Relaxed structures: Fm-3m LaTe(100) on I41/amd YVO4(110)

6 cells of LaTe(100) on 4 of YVO4(110), with [001] along [001]; the film is strained by +3.6% and −2.8% in the plane and +0.2% along its normal. The learned potential PET-MAD placed the film on the substrate, for up to three pairs of terminations. DFT then relaxed up to 6 Å on each side of the interface, with the rest of the substrate held and the rest of the film rigid, and the same atoms of each slab alone.

The interface (24 La, 128 O, 24 Te, 32 V and 32 Y atoms), relaxed in r2SCAN+rVV10:
240
Lattice="3.3322 5.3275 0 -17.035 10.6549 0 0 0 46.08" pbc="T T F"
O -1.31 1.211 7.145
O -1.274 4.115 7.137
O -9.827 6.539 7.145
O -3.902 6.539 7.145
O -9.791 9.442 7.137
O -3.866 9.442 7.137
O -12.42 11.866 7.145
O -12.384 14.769 7.137
V -1.297 2.665 8.008
V -9.815 7.992 8.008
V -3.89 7.992 8.008
V -12.407 13.32 8.008
Y -5.558 5.328 8.237
Y 0.367 5.328 8.237
Y -14.075 10.655 8.237
Y -8.151 10.655 8.237
O -2.73 2.297 8.958
O 0.129 3.033 8.968
O -11.248 7.624 8.958
O -5.323 7.624 8.958
O -8.389 8.361 8.968
O -2.464 8.361 8.968
O -13.84 12.952 8.958
O -10.981 13.688 8.968
O -3.978 4.912 9.735
O 1.947 4.912 9.735
O -7.138 5.749 9.729
O -1.214 5.749 9.729
O -12.495 10.239 9.735
O -6.57 10.239 9.735
O -15.656 11.076 9.729
O -9.731 11.076 9.729
V 0 0.001 10.646
Y -4.259 2.664 10.593
Y 1.666 2.664 10.593
V -8.518 5.328 10.646
V -2.593 5.328 10.646
Y -12.776 7.992 10.593
Y -6.851 7.992 10.593
V -11.11 10.656 10.646
O -0.196 1.411 11.567
O -2.392 3.914 11.56
O -8.714 6.738 11.567
O -2.789 6.738 11.567
O -10.909 9.241 11.56
O -4.984 9.241 11.56
O -11.307 12.066 11.567
O -13.502 14.569 11.56
O -5.356 3.912 12.216
O 0.569 3.912 12.216
O -5.753 6.742 12.214
O 0.172 6.742 12.214
O -13.873 9.239 12.216
O -7.948 9.239 12.216
O -14.271 12.07 12.214
O -8.346 12.07 12.214
Y -1.296 2.664 13.146
V -5.555 5.327 13.146
V 0.37 5.327 13.146
Y -9.814 7.991 13.146
Y -3.889 7.991 13.146
V -14.073 10.655 13.146
V -8.148 10.655 13.146
Y -12.406 13.319 13.146
O -6.923 4.892 14.075
O -0.998 4.892 14.075
O -4.187 5.763 14.075
O 1.738 5.763 14.075
O -15.44 10.22 14.075
O -9.515 10.22 14.075
O -12.705 11.09 14.075
O -6.78 11.09 14.075
O 0.298 2.228 14.729
O -2.891 3.099 14.729
O -8.219 7.556 14.729
O -2.294 7.556 14.729
O -11.409 8.427 14.729
O -5.484 8.427 14.729
O -10.812 12.883 14.729
O -14.001 13.754 14.729
Y 0 0 15.658
V -4.259 2.664 15.658
V 1.666 2.664 15.658
Y -8.518 5.327 15.658
Y -2.593 5.327 15.658
V -12.776 7.991 15.658
V -6.851 7.991 15.658
Y -11.11 10.655 15.658
O -4.466 4.084 16.587
O 1.459 4.084 16.587
O -6.644 6.571 16.587
O -0.719 6.571 16.587
O -12.983 9.412 16.587
O -7.059 9.411 16.587
O -15.162 11.898 16.587
O -9.237 11.898 16.587
O -1.089 1.244 17.241
O -1.504 4.084 17.241
O -9.607 6.571 17.241
O -3.682 6.571 17.241
O -10.021 9.412 17.241
O -4.096 9.411 17.241
O -12.199 11.898 17.241
O -12.614 14.739 17.241
V -1.296 2.664 18.169
Y -5.555 5.327 18.169
Y 0.37 5.327 18.169
V -9.814 7.991 18.169
V -3.889 7.991 18.169
Y -14.073 10.655 18.169
Y -8.148 10.655 18.169
V -12.406 13.319 18.169
O -2.664 2.228 19.098
O 0.071 3.099 19.098
O -11.182 7.556 19.098
O -5.257 7.556 19.098
O -8.446 8.427 19.098
O -2.521 8.426 19.098
O -13.774 12.883 19.098
O -11.039 13.754 19.098
O -3.96 4.892 19.752
O 1.965 4.892 19.752
O -7.15 5.763 19.752
O -1.225 5.763 19.752
O -12.478 10.22 19.752
O -6.553 10.22 19.752
O -15.667 11.09 19.752
O -9.742 11.09 19.752
V 0 0 20.681
Y -4.259 2.664 20.681
Y 1.666 2.664 20.681
V -8.518 5.327 20.681
V -2.593 5.327 20.681
Y -12.776 7.991 20.681
Y -6.851 7.991 20.681
V -11.11 10.655 20.681
O -0.207 1.412 21.619
O -2.418 3.91 21.634
O -8.702 6.747 21.609
O -2.808 6.745 21.604
O -10.88 9.241 21.59
O -4.984 9.254 21.628
O -13.492 14.563 21.64
O -11.301 12.062 21.684
O -5.409 3.919 22.238
O 0.499 3.861 22.245
O -7.858 9.208 22.236
O -8.237 12.11 22.172
O 0.097 6.743 22.265
O -5.799 6.793 22.268
O -13.838 9.238 22.471
O -14.3 12.105 22.456
V -5.604 5.348 23.143
V 0.283 5.29 23.137
Y -9.707 8.035 23.148
V -8.002 10.69 23.065
Y -1.37 2.621 23.188
Y -3.899 8.001 23.156
Y -12.397 13.274 23.247
V -14.162 10.658 23.378
O 1.724 5.707 23.978
O -4.207 5.784 24.035
O -9.39 10.28 23.978
O -1.083 4.845 24.094
O -6.682 11.135 24.065
O -6.927 4.952 24.158
O -15.611 10.118 24.222
O -12.873 11.138 24.49
O -11.275 8.616 24.635
O -2.358 7.533 24.764
O -2.935 2.998 24.921
O -8.27 7.562 24.945
O -5.303 8.422 24.905
O -0.066 2.269 25.075
O -10.968 12.928 25.082
Y -2.728 5.271 25.489
Y 3.068 5.252 25.605
Y -8.551 5.363 25.614
V -12.687 8.298 25.553
Y -10.594 10.729 25.633
V -6.753 7.941 25.717
O -14.162 13.625 25.737
V -1.048 7.933 25.792
V 1.024 2.924 26.23
O 0.934 4.646 26.521
O -8.936 12.116 26.492
O -4.588 4.208 26.552
O -6.919 9.496 26.629
O -1.181 6.402 26.724
O -12.297 9.691 26.767
O -6.623 6.559 26.899
O -15.772 11.676 26.944
La -13.479 11.798 26.998
La -5.719 4.928 28.402
La -11.782 7.881 28.447
La -0.288 5.307 28.499
La -6.888 8.567 28.7
Te -3.732 7.343 28.945
Te -2.448 2.952 28.956
Te -9.751 10.305 29.045
La 0.345 1.184 29.113
Te -8.919 6.118 29.081
Te -14.386 9.514 29.213
Te -14.665 14.22 29.19
Te -5.532 4.526 32.065
Te -0.969 5.459 32.097
La -2.639 2.793 32.222
La -3.855 7.182 32.207
Te -11.318 7.892 32.166
Te -6.79 8.804 32.177
La -9.66 10.564 32.236
Te 0.18 0.981 32.33
La 1.855 3.641 32.295
La -8.477 6.154 32.267
La -14.063 9.735 32.288
Te -12.414 12.404 32.276
Te -2.713 2.68 35.407
Te 1.792 3.568 35.407
Te -8.392 6.231 35.407
Te -3.886 7.119 35.407
Te -14.07 9.783 35.407
Te -9.565 10.671 35.407
La 0.126 0.902 35.56
La -5.552 4.454 35.56
La -1.047 5.341 35.56
La -11.231 8.005 35.56
La -6.726 8.893 35.56
La -12.404 12.445 35.56
La -2.701 2.676 38.478
La 1.805 3.564 38.478
La -8.379 6.228 38.478
La -3.874 7.116 38.478
La -14.057 9.779 38.478
La -9.552 10.667 38.478
Te 0.138 0.9 38.899
Te -5.54 4.452 38.899
Te -1.035 5.339 38.899
Te -11.218 8.003 38.899
Te -6.713 8.891 38.899
Te -12.391 12.443 38.899

The strained slab of Fm-3m LaTe(100) alone (24 La and 24 Te atoms), relaxed in r2SCAN+rVV10:
48
Lattice="3.3322 5.3275 0 -17.035 10.6549 0 0 0 24" pbc="T T F"
Te -2.763 2.652 6.924
Te 1.801 3.503 6.921
Te -8.444 6.206 6.923
Te -3.873 7.053 6.92
Te -14.121 9.756 6.919
Te -9.553 10.606 6.927
La 0.064 0.884 7.378
La -5.62 4.44 7.379
La -1.024 5.27 7.378
La -11.299 7.992 7.378
La -6.695 8.817 7.38
La -12.383 12.375 7.379
La -2.68 2.597 10.242
La 1.708 3.56 10.241
La -8.351 6.147 10.242
La -3.978 7.114 10.24
La -14.038 9.704 10.24
La -9.657 10.668 10.244
Te 0.155 0.825 10.493
Te -5.52 4.372 10.494
Te -1.132 5.335 10.492
Te -11.199 7.926 10.492
Te -6.813 8.891 10.493
Te -12.489 12.44 10.493
Te -2.747 2.637 13.54
Te 1.758 3.525 13.54
Te -8.426 6.189 13.54
Te -3.92 7.077 13.54
Te -14.104 9.74 13.54
Te -9.599 10.628 13.54
La 0.092 0.859 13.693
La -5.586 4.411 13.693
La -1.081 5.299 13.693
La -11.265 7.963 13.693
La -6.759 8.85 13.693
La -12.438 12.402 13.693
La -2.735 2.634 16.611
La 1.77 3.521 16.611
La -8.413 6.185 16.611
La -3.908 7.073 16.611
La -14.092 9.737 16.611
La -9.586 10.625 16.611
Te 0.104 0.857 17.031
Te -5.574 4.409 17.031
Te -1.069 5.297 17.031
Te -11.252 7.96 17.031
Te -6.747 8.848 17.031
Te -12.425 12.4 17.031
